Relaxed structures: P-3m1 Sb2Te(0001) on P-6m2 WC(10-11)

4 cells of Sb2Te(0001) on 6 of WC(10-11), with [1-100] along [10-1-2]; the film is strained by +1.4% and +1.0% in the plane and −1.6% along its normal. The learned potential PET-MAD placed the film on the substrate, for up to three pairs of terminations. DFT then relaxed up to 6 Å on each side of the interface, with the rest of the substrate held and the rest of the film rigid, and the same atoms of each slab alone.

The interface (42 C, 24 Sb, 12 Te and 42 W atoms), relaxed in r2SCAN+rVV10:
120
Lattice="0 7.5774 0 -8.7147 0 0 0 0 43.2" pbc="T T F"
C -5.812 2.945 7.224
C -2.908 2.945 7.224
C -0.003 2.945 7.224
C -7.265 6.734 7.224
C -4.36 6.734 7.224
C -1.455 6.734 7.224
W -7.26 1.397 7.511
W -4.355 1.397 7.511
W -1.45 1.397 7.511
W -8.713 5.185 7.511
W -5.808 5.185 7.511
W -2.903 5.185 7.511
C -5.81 0.858 9.067
C -2.905 0.858 9.067
C -0.001 0.858 9.067
C -7.263 4.646 9.067
C -4.358 4.646 9.067
C -1.453 4.646 9.067
W -5.811 3.023 9.359
W -2.906 3.023 9.359
W -0.001 3.023 9.359
W -7.263 6.812 9.359
W -4.358 6.812 9.359
W -1.453 6.812 9.359
C -7.264 2.512 10.962
C -4.359 2.512 10.962
C -1.454 2.512 10.962
C -5.811 6.301 10.962
C -2.906 6.301 10.962
C -0.001 6.301 10.962
W -5.81 0.901 11.267
W -2.905 0.901 11.267
W 0 0.901 11.267
W -7.262 4.69 11.267
W -4.357 4.69 11.267
W -1.452 4.69 11.267
C -7.262 0.393 12.845
C -4.357 0.393 12.845
C -1.452 0.393 12.845
C -5.81 4.182 12.845
C -2.905 4.182 12.845
C 0 4.182 12.845
W -7.262 2.566 13.159
W -4.357 2.566 13.159
W -1.452 2.566 13.159
W -5.81 6.355 13.159
W -2.905 6.355 13.159
W 0 6.355 13.159
C -8.714 2.061 14.733
C -5.811 2.062 14.734
C -2.906 2.06 14.735
C -7.263 5.85 14.733
C -4.356 5.849 14.735
C -1.451 5.851 14.735
W -7.262 0.448 15.031
W -4.357 0.447 15.035
W -1.452 0.448 15.032
W -5.811 4.236 15.032
W -2.905 4.235 15.035
W -0.001 4.237 15.031
C -7.268 3.745 16.611
C -4.356 3.731 16.631
C -1.45 3.74 16.621
C -8.709 7.534 16.611
C -5.812 7.529 16.62
C -2.906 7.52 16.631
W -5.811 2.118 16.921
W -2.903 2.11 16.925
W 0 2.119 16.923
W -7.262 5.907 16.923
W -4.359 5.899 16.925
W -1.452 5.906 16.922
C -7.264 1.622 18.432
C -4.356 1.607 18.411
C -8.713 5.411 18.432
C -2.907 5.396 18.412
C -1.452 1.597 18.451
C -5.811 5.386 18.451
W -8.711 0.014 18.757
W -5.821 0.012 18.777
W -7.266 3.803 18.758
W -4.345 3.771 18.785
W -1.441 3.8 18.778
W -2.918 7.561 18.784
Sb -5.952 2.214 20.672
Sb -1.313 6.004 20.669
Sb -2.598 2.17 20.769
Sb -4.664 5.957 20.764
Sb -8.594 3.389 21.328
Sb -7.38 7.169 21.327
Sb -4.413 3.317 22.82
Sb -2.853 7.102 22.819
Sb -4.704 1.081 24.83
Sb -2.557 4.867 24.831
Sb -0.386 0.946 24.869
Sb -6.875 4.734 24.868
Sb -6.899 2.219 26.392
Sb -2.541 2.219 26.392
Sb -4.72 6.008 26.392
Sb -0.362 6.008 26.392
Te -4.72 3.478 28.885
Te -0.363 3.478 28.885
Te -6.899 7.267 28.885
Te -2.542 7.267 28.885
Sb -4.72 0.953 30.55
Sb -0.363 0.953 30.55
Sb -6.899 4.742 30.55
Sb -2.542 4.742 30.55
Te -6.898 2.224 32.446
Te -2.541 2.224 32.446
Te -4.72 6.012 32.446
Te -0.362 6.012 32.446
Sb -4.716 3.494 34.388
Sb -0.358 3.494 34.388
Sb -6.895 7.282 34.388
Sb -2.537 7.282 34.388
Te -4.719 0.967 36.042
Te -0.362 0.967 36.042
Te -6.898 4.755 36.042
Te -2.541 4.755 36.042

The strained slab of P-3m1 Sb2Te(0001) alone (24 Sb and 12 Te atoms), relaxed in r2SCAN+rVV10:
36
Lattice="0 7.5774 0 -8.7147 0 0 0 0 28" pbc="T T F"
Sb -6.901 2.206 6.499
Sb -2.543 2.207 6.5
Sb -4.722 5.995 6.501
Sb -0.364 5.996 6.5
Sb -4.723 3.462 8.009
Sb -0.364 3.463 8.009
Sb -6.9 7.252 8.009
Sb -2.543 7.252 8.009
Sb -4.723 0.962 10.305
Sb -0.366 0.963 10.304
Sb -6.902 4.752 10.305
Sb -2.544 4.752 10.304
Sb -6.901 2.223 11.806
Sb -2.544 2.223 11.806
Sb -4.723 6.011 11.806
Sb -0.365 6.011 11.806
Te -4.723 3.482 14.3
Te -0.366 3.482 14.3
Te -6.902 7.271 14.3
Te -2.544 7.271 14.3
Sb -4.723 0.957 15.965
Sb -0.365 0.957 15.965
Sb -6.902 4.746 15.965
Sb -2.544 4.746 15.965
Te -6.901 2.227 17.86
Te -2.544 2.227 17.86
Te -4.722 6.016 17.86
Te -0.365 6.016 17.86
Sb -4.719 3.497 19.802
Sb -0.361 3.497 19.802
Sb -6.897 7.286 19.802
Sb -2.54 7.286 19.802
Te -4.722 0.971 21.457
Te -0.365 0.971 21.457
Te -6.901 4.759 21.457
Te -2.543 4.759 21.457

The interface (42 C, 24 Sb, 12 Te and 42 W atoms), relaxed in r2SCAN+rVV10:
120
Lattice="0 7.5774 0 -8.7147 0 0 0 0 43.2" pbc="T T F"
C -5.812 2.945 7.088
C -2.908 2.945 7.088
C -0.003 2.945 7.088
C -7.265 6.734 7.088
C -4.36 6.734 7.088
C -1.455 6.734 7.088
W -7.26 1.397 7.374
W -4.355 1.397 7.374
W -1.45 1.397 7.374
W -8.713 5.185 7.374
W -5.808 5.185 7.374
W -2.903 5.185 7.374
C -5.81 0.858 8.93
C -2.905 0.858 8.93
C -0.001 0.858 8.93
C -7.263 4.646 8.93
C -4.358 4.646 8.93
C -1.453 4.646 8.93
W -5.811 3.023 9.223
W -2.906 3.023 9.223
W -0.001 3.023 9.223
W -7.263 6.812 9.223
W -4.358 6.812 9.223
W -1.453 6.812 9.223
C -7.264 2.512 10.826
C -4.359 2.512 10.826
C -1.454 2.512 10.826
C -5.811 6.301 10.826
C -2.906 6.301 10.826
C -0.001 6.301 10.826
W -5.81 0.901 11.13
W -2.905 0.901 11.13
W 0 0.901 11.13
W -7.262 4.69 11.13
W -4.357 4.69 11.13
W -1.452 4.69 11.13
C -7.262 0.393 12.709
C -4.357 0.393 12.709
C -1.452 0.393 12.709
C -5.81 4.182 12.709
C -2.905 4.182 12.709
C 0 4.182 12.709
W -7.262 2.566 13.022
W -4.357 2.566 13.022
W -1.452 2.566 13.022
W -5.81 6.355 13.022
W -2.905 6.355 13.022
W 0 6.355 13.022
C -8.714 2.06 14.604
C -5.813 2.062 14.597
C -2.903 2.06 14.59
C -7.264 5.849 14.604
C -4.359 5.848 14.59
C -1.45 5.851 14.596
W -7.263 0.446 14.903
W -4.357 0.447 14.891
W -1.452 0.447 14.896
W -5.811 4.236 14.896
W -2.905 4.236 14.891
W 0.001 4.235 14.903
C -7.273 3.739 16.503
C -4.357 3.738 16.457
C -1.444 3.739 16.482
C -8.704 7.528 16.503
C -5.819 7.528 16.483
C -2.906 7.526 16.457
W -8.713 2.112 16.808
W -5.813 2.114 16.788
W -2.904 2.109 16.781
W -7.264 5.901 16.808
W -4.359 5.898 16.781
W -1.45 5.903 16.787
C -7.251 1.622 18.345
C -4.352 1.604 18.32
C -1.469 1.599 18.343
C -5.794 5.388 18.343
C -2.911 5.393 18.32
C -0.013 5.411 18.345
W -5.754 0.01 18.598
W -2.915 0.008 18.593
W -7.24 3.788 18.63
W -4.346 3.797 18.593
W -1.51 3.798 18.597
W -0.024 7.576 18.629
Te -0.158 3.403 21.012
Te -7.113 7.187 21.011
Te -4.696 3.233 21.252
Te -2.588 7.022 21.254
Sb -6.941 1.909 22.937
Sb -2.538 1.876 22.905
Sb -4.745 5.664 22.907
Sb -0.342 5.7 22.937
Te -4.72 0.81 24.69
Te -2.56 4.599 24.689
Te -0.359 0.728 24.86
Te -6.921 4.516 24.863
Sb -4.73 3.285 26.758
Sb -0.373 3.285 26.758
Sb -6.909 7.074 26.758
Sb -2.551 7.074 26.758
Te -6.908 2.022 28.424
Te -2.551 2.022 28.424
Te -4.729 5.811 28.424
Te -0.372 5.811 28.424
Sb -4.73 0.763 30.918
Sb -0.372 0.763 30.918
Sb -6.908 4.552 30.918
Sb -2.551 4.552 30.918
Sb -4.726 3.284 32.404
Sb -0.369 3.284 32.404
Sb -6.905 7.073 32.404
Sb -2.547 7.073 32.404
Sb -6.903 2.017 34.698
Sb -2.546 2.017 34.698
Sb -4.724 5.805 34.698
Sb -0.367 5.805 34.698
Sb -4.726 0.753 36.185
Sb -0.369 0.753 36.185
Sb -6.905 4.542 36.185
Sb -2.547 4.542 36.185

The strained slab of P-3m1 Sb2Te(0001) alone (24 Sb and 12 Te atoms), relaxed in r2SCAN+rVV10:
36
Lattice="0 7.5774 0 -8.7147 0 0 0 0 28" pbc="T T F"
Te -4.731 3.305 6.502
Te -0.374 3.305 6.502
Te -6.91 7.093 6.502
Te -2.553 7.093 6.502
Sb -6.91 2.04 8.16
Sb -2.553 2.04 8.16
Sb -4.732 5.829 8.16
Sb -0.374 5.829 8.16
Te -4.733 0.777 10.092
Te -0.375 0.777 10.092
Te -6.911 4.566 10.092
Te -2.554 4.566 10.092
Sb -4.734 3.297 12.032
Sb -0.376 3.297 12.032
Sb -6.912 7.086 12.032
Sb -2.555 7.086 12.032
Te -6.912 2.034 13.698
Te -2.554 2.034 13.698
Te -4.733 5.822 13.698
Te -0.376 5.822 13.698
Sb -4.733 0.775 16.192
Sb -0.376 0.775 16.192
Sb -6.912 4.564 16.192
Sb -2.555 4.564 16.192
Sb -4.73 3.296 17.678
Sb -0.372 3.296 17.678
Sb -6.909 7.085 17.678
Sb -2.551 7.085 17.678
Sb -6.907 2.029 19.972
Sb -2.549 2.029 19.972
Sb -4.728 5.817 19.972
Sb -0.371 5.817 19.972
Sb -4.73 0.765 21.46
Sb -0.372 0.765 21.46
Sb -6.908 4.554 21.46
Sb -2.551 4.554 21.46
